Relaxed structures from a DFT study of an O vacancy near the interface of amorphous HfO2 on amorphous SiO2

They can include metastable forms and reference structures, such as a clean host or a free molecule. Learned potentials proposed many of the starting structures, and made any amorphous part.

A reaction's end (H2Hf40O149Si35, charge +2), relaxed in r2SCAN:
226
Lattice="11 0 0 0 11 0 0 0 24.3671" pbc="T T T"
O 7.06 3.692 0.108
Hf 8.071 7.367 0.091
Si 8.03 2.377 0.187
Hf 3.294 10.735 0.238
O 0.83 8.653 0.456
O 1.239 3.274 0.55
O 7.071 1.241 0.929
Hf 4.386 7.589 0.9
O 9.356 2.812 1.065
Hf 10.657 4.64 1.094
Hf 10.82 10.277 1.191
O 1.586 0.268 1.283
O 6.301 8.021 1.257
O 8.767 5.793 1.358
O 9.083 8.72 1.366
Hf 7.306 10.079 1.464
O 3.984 0.852 1.867
O 3.366 9.224 1.904
O 9.137 0.161 1.96
Hf 2.275 2.13 2.052
O 0.679 5.927 2.251
O 4.252 3.33 2.445
O 3.494 6.681 2.471
Hf 5.716 1.923 2.626
O 7.436 2.993 2.941
O 0.277 9.154 2.917
O 5.849 10.774 2.881
O 0.303 1.684 2.999
Hf 7.92 4.96 3.03
Hf 9.324 1.909 3.068
O 9.859 4.171 3.189
Hf 1.726 7.683 3.165
O 7.642 9.226 3.307
O 1.817 3.654 3.384
Hf 9.426 8.343 3.384
O 5.971 5.481 3.505
Hf 3.715 10.46 3.5
Hf 3.941 4.987 3.613
O 2.624 1.069 3.953
O 8.353 6.687 4.144
Hf 0.443 5.066 4.258
O 8.251 0.635 4.357
O 10.986 7.166 4.396
O 2.748 8.791 4.499
O 5.477 1.661 4.594
O 2.255 6.024 4.605
Hf 6.691 10.2 4.797
Hf 1.155 2.045 4.968
O 10.016 2.363 5.176
O 4.69 10.22 5.207
O 3.929 3.891 5.349
O 9.378 9.101 5.308
O 7.596 4.463 5.375
Hf 6.594 6.331 5.388
O 6.176 8.275 5.359
O 4.58 6.304 5.629
O 0.323 0.226 5.654
O 1.271 3.917 5.813
O 10.169 5.328 5.872
Hf 9.25 0.436 6.088
Hf 4.154 8.38 6.131
Hf 4.482 2.139 6.24
Hf 9.854 7.318 6.177
Hf 9.046 3.698 6.44
O 2.467 1.654 6.609
Hf 2.766 5.161 6.587
O 7.364 10.673 6.671
O 8.003 6.81 7.011
Hf 0.888 10.042 7.116
O 8.404 1.914 7.203
O 2.838 9.749 7.248
O 0.39 8.014 7.268
O 3.066 7.038 7.421
O 4.916 0.535 7.495
O 5.916 2.819 7.563
O 9.881 10.34 7.744
O 5.075 8.67 7.922
O 3.39 3.719 7.991
O 0.033 2.922 8.095
O 1.156 5.498 8.06
Hf 6.8 0.912 8.187
O 9.027 4.611 8.245
O 5.598 5.695 8.405
Hf 1.864 2.179 8.488
O 1.036 0.293 8.691
Hf 7.574 5.979 8.85
Hf 1.717 7.318 8.93
Hf 4.005 10.378 8.909
Hf 5.13 3.799 9.197
Hf 10.833 4.519 9.236
Hf 4.805 7.398 9.426
O 3.401 1.331 9.517
O 6.074 10.387 9.547
O 8.424 0.929 9.647
O 3.132 8.635 9.64
Hf 10.143 10.688 9.713
O 0.379 8.795 9.762
O 6.881 7.549 9.852
O 7.031 4.357 10.03
O 3.308 6.104 9.999
O 5.954 2.066 10.099
O 1.371 3.485 10.325
O 9.229 6.168 10.26
O 0.801 6.2 10.566
Hf 7.925 2.631 10.687
O 9.021 9.19 10.708
O 9.736 3.6 10.873
H 9.107 5.411 10.87
O 4.008 3.722 10.974
Hf 7.006 9.369 10.981
O 10.814 0.884 11.079
Hf 10.427 7.703 11.082
O 5.093 8.351 11.342
O 3.887 10.627 11.303
Hf 4.126 1.696 11.454
Hf 2.499 5.036 11.487
Hf 0.228 2.576 11.909
O 7.232 10.925 12.146
Si 4.155 9.346 12.246
O 2.313 1.902 12.382
H 9.08 6.675 12.535
O 7.779 2.41 12.585
O 0.213 8.033 12.783
O 5.336 1.588 12.976
O 0.905 4.363 12.963
O 3.395 5.868 13.034
Si 6.884 1.157 13.135
O 7.295 8.243 13.109
O 2.91 8.708 13.055
O 5.196 9.777 13.447
Si 8.398 7.212 13.739
O 0.25 1.877 13.778
Si 1.782 1.412 13.888
O 1.906 10.837 14.026
O 9.552 4.193 14.241
Si 6.086 8.682 14.22
Si 0.154 4.577 14.43
Si 4.257 6.027 14.387
O 5.28 7.309 14.365
Si 0.048 7.688 14.358
Si 2.352 9.368 14.449
O 7.69 5.98 14.466
O 7.308 0.835 14.642
O 5.036 4.616 14.61
O 0.332 6.159 14.685
O 9.469 7.973 14.669
O 2.736 2.149 14.929
O 1.088 8.624 15.12
Si 8.373 4.712 15.253
O 6.953 9.341 15.416
O 3.491 9.388 15.59
O 7.166 3.761 15.769
O 0.653 3.869 15.779
O 3.415 6.295 15.758
Si 7.592 10.82 15.84
Si 5.549 3.904 15.986
O 4.888 2.454 16.292
O 9.156 10.92 16.264
Si 3.338 2.012 16.426
O 9.196 5.251 16.52
O 0.253 1.461 16.856
O 3.046 0.535 16.976
Si 0.836 2.977 17.116
Si 3.363 9.971 17.103
O 6.799 0.288 17.152
O 5.033 4.836 17.223
Si 4.157 6.213 17.211
O 2.438 2.966 17.377
O 5.257 7.385 17.427
Si 9.956 0.682 17.467
O 4.733 9.869 17.869
Si 8.899 5.694 18.04
O 2.344 9.066 17.959
O 7.557 6.53 18.077
O 9.111 1.842 18.26
Si 6.158 10.376 18.301
O 3.059 6.474 18.366
O 0.099 3.53 18.451
O 10.13 6.602 18.516
Si 6.416 7.517 18.556
O 7.015 9.026 18.573
O 10.315 10.577 18.593
O 8.666 4.373 18.931
Si 9.663 3.122 19.105
Si 2.575 7.881 19.052
O 5.983 0.254 19.615
O 1.178 7.63 19.748
Si 10.641 7.254 19.89
O 5.895 7.092 20.034
Si 9.89 10.215 20.116
O 3.628 8.366 20.201
O 9.839 8.611 20.27
O 8.444 10.805 20.522
O 9.72 2.844 20.713
Si 7.039 0.554 20.773
O 7.222 2.146 20.836
O 10.46 6.155 21.074
Si 4.737 7.557 21.07
O 10.999 10.894 21.091
Si 8.401 2.875 21.659
O 3.976 6.285 21.718
O 6.353 0.05 22.139
O 7.883 4.349 22.063
O 5.442 8.53 22.19
O 1.097 7.476 22.531
Si 0.49 0.325 22.553
O 1.047 1.862 22.57
Si 10.715 6.567 22.618
O 5.246 4.214 22.67
O 2.644 4.105 22.777
Si 3.923 5.138 22.873
O 1.785 10.27 22.921
Si 6.133 9.741 23.019
O 8.576 2.044 23.059
O 9.493 7.448 23.147
Si 6.721 4.632 23.166
Si 2.01 2.798 23.496
Si 1.66 8.639 23.46
O 10.857 5.321 23.648
O 6.773 6.174 23.569
O 10.459 10.996 23.725
O 3.237 8.591 23.834
O 7.517 9.339 23.778
O 3.113 1.78 24.129
O 3.979 5.909 24.292
O 5.258 10.208 24.33

A reaction's end (H2Hf40O149Si35, charge +2), relaxed in r2SCAN:
226
Lattice="11 0 0 0 11 0 0 0 24.3671" pbc="T T T"
O 7.051 3.676 0.106
Hf 8.056 7.358 0.091
Si 8.014 2.355 0.181
Hf 3.276 10.746 0.236
O 0.792 8.656 0.454
O 1.215 3.276 0.57
O 7.051 1.227 0.928
Hf 4.358 7.606 0.9
O 9.344 2.801 1.051
Hf 10.635 4.654 1.116
O 6.28 8.014 1.247
Hf 10.806 10.269 1.22
O 1.573 0.259 1.292
O 8.753 5.774 1.344
O 9.062 8.698 1.391
Hf 7.302 10.078 1.475
O 3.968 0.856 1.865
O 3.36 9.233 1.913
O 9.117 0.158 1.968
Hf 2.248 2.127 2.065
O 0.639 5.945 2.299
O 4.216 3.333 2.447
O 3.468 6.689 2.472
Hf 5.696 1.926 2.622
O 7.424 2.974 2.931
O 0.257 9.127 2.94
O 5.844 10.784 2.89
O 0.293 1.668 3.001
Hf 7.892 4.943 3.021
Hf 9.321 1.91 3.073
O 9.842 4.173 3.205
Hf 1.717 7.678 3.207
O 7.64 9.236 3.328
O 1.773 3.647 3.414
Hf 9.402 8.317 3.421
O 5.946 5.465 3.501
Hf 3.713 10.468 3.507
Hf 3.927 4.996 3.61
O 2.62 1.077 3.961
O 8.316 6.671 4.098
Hf 0.41 5.072 4.31
O 8.264 0.636 4.367
O 10.969 7.168 4.481
O 2.753 8.804 4.52
O 5.465 1.688 4.594
O 2.233 6.038 4.615
Hf 6.696 10.211 4.818
Hf 1.167 2.075 4.983
O 10.037 2.381 5.18
O 4.699 10.234 5.212
O 7.609 4.455 5.337
O 3.923 3.926 5.351
Hf 6.598 6.327 5.392
O 6.189 8.277 5.365
O 9.369 9.086 5.355
O 0.347 0.233 5.646
O 4.566 6.333 5.617
O 1.284 3.953 5.847
O 10.178 5.349 5.992
Hf 9.277 0.402 6.084
Hf 4.181 8.403 6.14
Hf 4.498 2.189 6.248
Hf 9.921 7.363 6.289
Hf 9.034 3.692 6.446
O 2.477 1.688 6.626
Hf 2.782 5.218 6.602
O 7.386 10.667 6.686
O 8.017 6.772 6.966
Hf 0.955 10.116 7.14
O 8.438 1.885 7.168
O 0.484 8.101 7.323
O 2.898 9.802 7.27
O 4.965 0.591 7.483
O 5.961 2.885 7.536
O 3.116 7.088 7.463
O 9.934 10.363 7.777
O 5.139 8.721 7.918
O 3.421 3.767 7.98
O 0.058 2.994 8.105
O 1.226 5.561 8.137
Hf 6.848 0.976 8.175
O 8.89 4.367 8.346
O 5.657 5.763 8.33
Hf 1.889 2.269 8.504
O 1.07 0.364 8.716
Hf 7.686 5.998 8.829
Hf 4.064 10.433 8.9
Hf 1.788 7.38 9.002
Hf 5.178 3.89 9.165
Hf 10.805 4.608 9.233
O 9.628 6.526 9.444
Hf 4.895 7.426 9.394
O 3.438 1.381 9.501
O 6.154 10.447 9.512
O 8.485 1.027 9.655
O 3.224 8.687 9.665
Hf 10.21 10.779 9.738
O 6.981 7.556 9.877
O 0.459 8.863 9.896
O 3.389 6.159 10.017
O 6.019 2.14 10.055
O 6.98 4.49 10.09
O 1.391 3.6 10.334
Hf 8.007 2.788 10.612
O 9.075 9.277 10.708
O 0.905 6.317 10.75
O 9.803 3.741 10.914
O 4.07 3.784 10.942
Hf 10.314 7.637 10.885
Hf 7.063 9.427 10.921
O 10.883 0.995 11.09
O 5.207 8.394 11.326
O 4.019 10.694 11.263
Hf 4.221 1.774 11.407
Hf 2.572 5.093 11.509
H 7.901 6.057 11.687
Hf 0.271 2.691 11.919
H 8.494 5.646 11.872
Si 4.216 9.38 12.168
O 7.226 10.87 12.218
O 2.403 2.034 12.33
O 7.883 2.383 12.488
O 2.876 8.726 12.803
O 5.416 1.655 12.949
O 9.921 7.293 12.969
Si 6.954 1.192 13.108
O 1.027 4.416 13.057
O 3.501 5.912 13.056
O 7.397 8.247 13.162
O 5.136 9.738 13.491
Si 1.903 1.507 13.822
O 0.357 1.917 13.774
Si 8.488 7.32 13.917
O 2.128 10.934 13.882
Si 6.128 8.704 14.214
Si 2.26 9.383 14.163
O 9.693 4.159 14.297
O 7.846 5.921 14.325
O 0.773 8.777 14.324
Si 4.348 6.023 14.418
O 5.381 7.306 14.444
Si 0.283 4.564 14.525
Si 10.806 7.551 14.467
O 7.365 0.925 14.639
O 5.126 4.608 14.622
O 0.467 6.173 14.838
O 2.821 2.248 14.895
Si 8.463 4.694 15.236
O 9.376 7.907 15.164
O 6.997 9.421 15.374
O 3.132 9.14 15.483
O 7.245 3.766 15.762
O 3.481 6.237 15.783
Si 7.669 10.88 15.811
O 0.758 3.873 15.889
Si 5.621 3.865 15.987
O 9.248 10.952 16.191
O 4.976 2.397 16.266
Si 3.417 1.966 16.373
O 9.238 5.289 16.506
O 3.066 0.444 16.754
O 0.338 1.425 16.878
Si 3.35 9.876 16.921
O 6.958 0.288 17.19
Si 0.94 2.92 17.188
O 5.071 4.757 17.243
Si 4.181 6.128 17.252
Si 10.005 0.678 17.445
O 2.546 2.853 17.417
O 4.861 9.831 17.387
O 5.267 7.294 17.523
Si 8.973 5.704 18.04
O 2.458 9.054 17.975
O 7.621 6.522 18.119
O 9.164 1.856 18.21
Si 6.144 10.323 18.18
O 3.046 6.413 18.372
O 0.205 3.451 18.536
O 10.215 6.608 18.502
Si 6.446 7.455 18.62
O 6.96 8.986 18.584
O 10.313 10.563 18.578
O 8.77 4.373 18.915
Si 9.719 3.093 19.114
Si 2.634 7.849 19.056
O 5.849 0.164 19.514
O 1.227 7.671 19.762
Si 10.692 7.263 19.893
O 5.972 7.021 20.11
Si 9.843 10.207 20.093
O 3.729 8.325 20.166
O 9.852 8.602 20.255
O 8.353 10.747 20.405
Si 6.934 0.474 20.668
O 9.661 2.772 20.71
O 7.15 2.062 20.773
O 10.491 6.158 21.069
Si 4.775 7.498 21.1
O 10.889 10.919 21.114
Si 8.316 2.793 21.622
O 3.953 6.247 21.707
O 7.803 4.274 22.013
O 6.28 10.961 22.046
O 5.434 8.453 22.257
O 1.084 7.485 22.534
Si 0.428 0.331 22.569
O 0.992 1.868 22.585
Si 10.708 6.567 22.623
O 5.204 4.191 22.707
O 2.602 4.104 22.789
Si 3.888 5.125 22.888
O 1.733 10.279 22.907
O 8.499 1.99 23.038
Si 6.115 9.713 23.022
O 9.471 7.44 23.134
Si 6.697 4.602 23.16
Si 1.967 2.796 23.508
O 6.787 6.144 23.549
Si 1.625 8.658 23.462
O 10.854 5.332 23.666
O 10.423 0 23.761
O 3.203 8.619 23.839
O 7.507 9.347 23.782
O 3.078 1.778 24.122
O 3.948 5.928 24.288
O 5.239 10.214 24.317

A reaction's end (H2Hf40O149Si35, charge +2), relaxed in HSE06:
226
Lattice="11 0 0 0 11 0 0 0 24.3671" pbc="T T T"
O 7.022 3.699 0.099
Hf 8.037 7.371 0.111
Si 7.985 2.388 0.199
Hf 3.29 10.757 0.233
O 0.79 8.693 0.476
O 1.196 3.278 0.555
O 7.029 1.264 0.948
Hf 4.345 7.602 0.888
O 9.306 2.825 1.08
Hf 10.617 4.642 1.119
O 6.255 8.036 1.228
Hf 10.799 10.317 1.243
O 1.589 0.261 1.281
O 8.739 5.831 1.438
O 9.037 8.73 1.374
Hf 7.263 10.091 1.467
O 3.964 0.884 1.877
O 3.393 9.261 1.883
O 9.066 0.152 1.954
Hf 2.22 2.11 2.057
O 0.664 5.895 2.277
O 4.203 3.376 2.51
O 3.46 6.7 2.468
Hf 5.661 1.952 2.676
O 0.224 9.126 2.931
O 5.817 10.791 2.91
O 0.216 1.554 2.972
O 7.388 3.014 2.965
Hf 9.264 1.893 3.071
Hf 7.915 4.963 3.121
O 9.832 4.151 3.212
Hf 1.665 7.652 3.189
O 7.571 9.189 3.298
O 1.628 3.542 3.409
Hf 9.36 8.323 3.383
Hf 3.701 10.463 3.492
Hf 4 5.071 3.648
O 5.99 5.513 3.571
O 2.56 1.034 3.934
O 8.191 0.614 4.347
Hf 0.409 5.021 4.288
O 8.344 6.688 4.255
O 10.94 7.135 4.389
O 2.743 8.768 4.482
O 5.389 1.675 4.627
O 2.215 5.998 4.599
Hf 6.659 10.159 4.815
Hf 1.111 2.012 4.954
O 9.98 2.341 5.175
O 4.664 10.187 5.212
O 3.89 3.892 5.335
O 9.315 9.105 5.295
O 7.631 4.449 5.399
O 6.161 8.231 5.422
O 4.532 6.301 5.544
Hf 6.584 6.281 5.535
O 0.268 0.2 5.654
O 1.256 3.89 5.824
O 10.182 5.317 5.972
Hf 9.187 0.393 6.07
Hf 4.145 8.364 6.103
Hf 9.836 7.319 6.163
Hf 4.443 2.18 6.3
Hf 9.066 3.659 6.501
O 2.418 1.629 6.614
Hf 2.746 5.136 6.559
O 7.3 10.69 6.676
O 8.058 6.785 7.027
O 8.372 1.878 7.173
O 0.408 8.056 7.194
Hf 0.817 10.108 7.168
O 3.16 6.993 7.415
O 2.745 9.655 7.374
O 4.872 0.551 7.527
O 5.885 2.876 7.587
O 9.819 10.323 7.755
O 5.068 8.714 7.905
O 3.394 3.689 7.957
O 0.03 3.025 8.081
O 1.212 5.534 8.055
Hf 6.753 0.991 8.202
O 5.775 5.756 8.166
O 8.872 4.34 8.408
Hf 1.845 2.231 8.482
O 0.893 0.423 8.685
Hf 1.724 7.41 8.74
Hf 7.724 5.993 8.881
Hf 4.008 10.326 8.921
Hf 5.097 3.986 9.229
Hf 10.819 4.61 9.26
Hf 4.909 7.356 9.359
O 3.32 1.256 9.518
O 9.648 6.455 9.589
O 6.085 10.434 9.562
O 8.418 1.081 9.652
O 3.195 8.472 9.694
O 0.443 8.914 9.67
Hf 10.082 10.844 9.711
O 3.765 5.79 9.935
O 6.956 7.558 9.86
O 5.959 2.179 10.05
O 6.91 4.572 10.173
O 1.379 3.562 10.32
O 1.085 6.341 10.526
Hf 7.946 2.854 10.616
O 9.083 9.252 10.7
Hf 10.461 7.742 10.826
O 9.809 3.677 10.908
Hf 7.036 9.371 10.942
O 3.999 3.631 11.015
O 10.838 0.903 11.141
O 5.141 8.333 11.318
O 3.88 10.569 11.269
Hf 4.176 1.657 11.393
Hf 2.6 5.048 11.429
Hf 0.271 2.616 11.907
H 9.055 6.638 12.2
Si 4.184 9.305 12.203
O 7.287 10.85 12.178
O 2.362 1.88 12.368
O 7.816 2.394 12.469
H 1.468 8.076 12.566
O 0.505 7.839 12.673
O 5.395 1.528 12.916
O 0.991 4.369 12.994
O 3.45 5.925 13
O 7.295 8.192 12.981
O 2.879 8.727 13.032
Si 6.953 1.151 13.07
O 5.173 9.713 13.444
Si 8.427 7.138 13.47
O 0.321 1.94 13.799
Si 1.844 1.451 13.877
O 1.941 10.869 14.054
Si 6.155 8.653 14.151
O 9.627 4.135 14.28
O 7.794 5.918 14.256
Si 0.124 7.599 14.3
O 9.553 7.95 14.289
Si 4.309 6.029 14.358
O 5.374 7.277 14.369
Si 0.226 4.508 14.456
Si 2.383 9.413 14.47
O 7.404 0.88 14.588
O 5.053 4.605 14.584
O 0.363 6.111 14.727
O 2.796 2.168 14.932
O 1.083 8.629 15.024
Si 8.419 4.729 15.202
O 7.069 9.343 15.284
O 3.488 9.364 15.616
O 7.198 3.815 15.739
O 3.461 6.317 15.72
O 0.701 3.864 15.841
Si 7.645 10.83 15.764
Si 5.582 3.921 15.966
O 4.937 2.471 16.294
O 9.187 10.918 16.265
Si 3.393 2.018 16.427
O 9.161 5.393 16.456
O 0.294 1.438 16.877
O 6.774 0.238 17.041
O 3.107 0.533 16.954
Si 3.378 9.971 17.128
Si 0.885 2.944 17.158
O 5.051 4.853 17.191
Si 4.187 6.233 17.182
O 2.486 2.936 17.403
O 5.296 7.386 17.416
Si 9.989 0.667 17.474
O 4.74 9.843 17.894
Si 8.907 5.71 18.017
O 2.336 9.086 17.97
O 7.563 6.522 18.153
Si 6.182 10.372 18.246
O 9.141 1.821 18.261
O 3.077 6.502 18.319
O 0.145 3.483 18.493
O 10.139 6.593 18.524
O 7.037 9.031 18.546
Si 6.425 7.529 18.572
O 10.344 10.565 18.599
O 8.7 4.344 18.831
Si 2.576 7.88 19.045
Si 9.682 3.107 19.103
O 6.037 0.303 19.522
O 1.189 7.588 19.735
Si 10.65 7.241 19.901
O 5.882 7.132 20.042
Si 9.903 10.212 20.121
O 3.612 8.366 20.2
O 9.868 8.61 20.269
O 8.45 10.795 20.494
Si 7.046 0.544 20.732
O 9.687 2.869 20.714
O 7.215 2.13 20.841
O 10.456 6.161 21.094
Si 4.712 7.558 21.077
O 10.976 10.906 21.117
Si 8.373 2.878 21.667
O 3.951 6.276 21.696
O 7.838 4.347 22.05
O 6.326 10.994 22.055
O 5.402 8.508 22.219
Si 0.468 0.342 22.579
O 1.025 1.877 22.574
Si 10.678 6.588 22.641
O 1.047 7.513 22.555
O 5.213 4.223 22.666
O 2.612 4.115 22.782
Si 3.891 5.144 22.866
O 1.762 10.29 22.931
Si 6.115 9.735 23.003
O 8.544 2.06 23.072
O 9.44 7.453 23.144
Si 6.687 4.635 23.163
Si 1.978 2.813 23.507
Si 1.615 8.673 23.483
O 6.756 6.168 23.578
O 10.815 5.354 23.684
O 10.454 0.023 23.763
O 3.194 8.614 23.843
O 7.488 9.344 23.777
O 3.079 1.803 24.145
O 3.943 5.928 24.272
O 5.244 10.252 24.29

A reaction's end (H2Hf40O149Si35, charge +2), relaxed in HSE06:
226
Lattice="11 0 0 0 11 0 0 0 24.3671" pbc="T T T"
O 7.032 3.669 0.101
Hf 8.042 7.356 0.091
Si 7.997 2.356 0.182
Hf 3.271 10.746 0.237
O 0.779 8.666 0.441
O 1.195 3.274 0.565
O 7.043 1.23 0.936
Hf 4.346 7.605 0.893
O 9.325 2.806 1.048
Hf 10.619 4.657 1.111
O 6.266 8.019 1.234
Hf 10.8 10.271 1.212
O 1.571 0.252 1.296
O 8.745 5.778 1.358
O 9.043 8.702 1.389
Hf 7.294 10.079 1.475
O 3.961 0.862 1.867
O 3.373 9.242 1.9
O 9.11 0.155 1.96
Hf 2.234 2.121 2.063
O 0.636 5.931 2.3
O 4.209 3.343 2.464
O 3.458 6.692 2.468
Hf 5.682 1.931 2.626
O 7.413 2.977 2.932
O 0.247 9.113 2.923
O 5.837 10.791 2.89
O 0.278 1.655 2.999
Hf 7.89 4.94 3.036
Hf 9.31 1.906 3.065
O 9.835 4.166 3.198
Hf 1.705 7.667 3.211
O 7.629 9.241 3.327
O 1.745 3.625 3.419
Hf 9.393 8.324 3.418
O 5.948 5.483 3.506
Hf 3.704 10.469 3.5
Hf 3.939 5.011 3.618
O 2.605 1.073 3.953
O 8.314 6.681 4.105
Hf 0.41 5.061 4.297
O 8.262 0.636 4.364
O 10.966 7.164 4.467
O 2.75 8.801 4.505
O 5.447 1.686 4.595
O 2.231 6.031 4.612
Hf 6.685 10.219 4.813
Hf 1.158 2.071 4.976
O 10.028 2.382 5.178
O 4.689 10.225 5.2
O 7.609 4.469 5.324
O 3.917 3.933 5.354
Hf 6.601 6.346 5.39
O 6.182 8.288 5.378
O 9.373 9.079 5.35
O 4.567 6.338 5.611
O 0.336 0.237 5.654
O 1.277 3.951 5.846
O 10.175 5.346 5.969
Hf 9.268 0.413 6.085
Hf 4.17 8.405 6.139
Hf 4.488 2.195 6.251
Hf 9.916 7.354 6.272
Hf 9.028 3.701 6.437
O 2.47 1.692 6.624
Hf 2.771 5.212 6.601
O 7.384 10.683 6.676
O 8.019 6.767 6.972
Hf 0.939 10.112 7.14
O 8.431 1.897 7.168
O 0.468 8.097 7.318
O 2.884 9.794 7.268
O 4.956 0.594 7.481
O 5.953 2.881 7.539
O 3.108 7.08 7.459
O 9.931 10.375 7.775
O 5.122 8.72 7.92
O 3.421 3.759 7.979
O 0.066 2.993 8.131
O 1.218 5.561 8.144
Hf 6.839 0.978 8.172
O 8.911 4.394 8.325
O 5.656 5.76 8.356
Hf 1.889 2.265 8.503
O 1.067 0.361 8.713
Hf 7.687 5.996 8.839
Hf 4.057 10.428 8.893
Hf 1.786 7.377 8.999
Hf 5.179 3.883 9.17
Hf 10.803 4.608 9.248
Hf 4.888 7.426 9.398
O 3.431 1.374 9.51
O 9.611 6.512 9.496
O 6.145 10.449 9.504
O 8.474 1.019 9.652
O 3.221 8.685 9.663
Hf 10.213 10.78 9.737
O 6.97 7.559 9.874
O 0.454 8.861 9.888
O 3.382 6.164 10.025
O 6.014 2.138 10.057
O 6.995 4.47 10.074
O 1.389 3.607 10.354
Hf 8.002 2.768 10.624
O 9.076 9.277 10.705
O 0.905 6.324 10.752
O 9.797 3.721 10.912
O 4.065 3.78 10.941
Hf 10.319 7.646 10.9
Hf 7.061 9.429 10.906
O 10.873 0.994 11.091
O 5.207 8.403 11.324
O 4.017 10.692 11.27
Hf 4.214 1.769 11.412
Hf 2.57 5.095 11.512
H 7.827 6.07 11.718
Hf 0.272 2.685 11.924
H 8.415 5.648 11.899
Si 4.218 9.381 12.174
O 7.219 10.856 12.216
O 2.399 2.028 12.346
O 7.882 2.362 12.495
O 2.879 8.731 12.81
O 5.418 1.643 12.944
O 9.914 7.277 12.973
Si 6.949 1.174 13.108
O 1.008 4.409 13.067
O 3.499 5.899 13.066
O 7.397 8.234 13.164
O 5.136 9.725 13.496
Si 1.891 1.5 13.832
O 0.351 1.92 13.78
Si 8.485 7.308 13.92
O 2.094 10.925 13.882
Si 6.131 8.691 14.211
Si 2.249 9.38 14.164
O 9.681 4.148 14.323
O 7.845 5.914 14.334
O 0.772 8.75 14.31
Si 4.348 6.017 14.424
O 5.384 7.296 14.44
Si 0.27 4.549 14.536
Si 10.8 7.534 14.47
O 7.363 0.905 14.636
O 5.12 4.603 14.633
O 0.453 6.157 14.846
O 2.811 2.221 14.911
O 9.374 7.899 15.16
Si 8.451 4.692 15.253
O 7 9.406 15.369
O 3.108 9.152 15.491
O 7.232 3.767 15.775
O 3.49 6.241 15.789
Si 7.665 10.865 15.808
O 0.751 3.866 15.9
Si 5.611 3.861 15.997
O 9.239 10.947 16.199
O 4.962 2.397 16.276
Si 3.408 1.959 16.39
O 9.217 5.296 16.52
O 3.067 0.442 16.787
O 0.328 1.422 16.881
Si 3.338 9.872 16.932
O 6.943 0.269 17.178
Si 0.931 2.911 17.197
O 5.059 4.748 17.251
Si 4.182 6.123 17.258
Si 9.999 0.674 17.448
O 2.535 2.845 17.427
O 4.85 9.809 17.388
O 5.276 7.274 17.536
O 2.45 9.049 17.985
Si 8.97 5.699 18.057
O 9.161 1.849 18.214
O 7.625 6.518 18.164
Si 6.133 10.31 18.173
O 3.045 6.413 18.37
O 0.2 3.434 18.547
O 10.214 6.599 18.512
Si 6.442 7.448 18.638
O 6.947 8.979 18.59
O 10.316 10.564 18.578
O 8.772 4.362 18.917
Si 9.714 3.081 19.121
Si 2.63 7.842 19.06
O 5.848 0.162 19.5
O 1.227 7.654 19.762
Si 10.691 7.26 19.897
O 5.964 7.025 20.126
Si 9.845 10.207 20.09
O 3.72 8.316 20.171
O 9.863 8.605 20.25
O 8.353 10.741 20.393
Si 6.932 0.46 20.655
O 9.644 2.764 20.715
O 7.141 2.045 20.776
O 10.482 6.165 21.076
Si 4.762 7.492 21.107
O 10.884 10.921 21.113
Si 8.299 2.783 21.625
O 3.942 6.239 21.704
O 7.782 4.26 22.009
O 6.276 10.932 22.022
O 5.415 8.44 22.27
O 1.068 7.497 22.532
Si 0.432 0.335 22.562
O 1.001 1.867 22.575
Si 10.696 6.578 22.627
O 5.192 4.19 22.706
O 2.596 4.101 22.795
Si 3.878 5.122 22.888
O 1.732 10.281 22.9
O 8.481 1.989 23.043
Si 6.104 9.706 23.016
O 9.457 7.443 23.135
Si 6.683 4.594 23.157
Si 1.957 2.797 23.51
Si 1.615 8.667 23.455
O 6.786 6.13 23.553
O 10.844 5.348 23.67
O 10.433 0.012 23.757
O 3.187 8.623 23.843
O 7.491 9.343 23.782
O 3.06 1.784 24.141
O 3.94 5.929 24.281
O 5.227 10.227 24.296
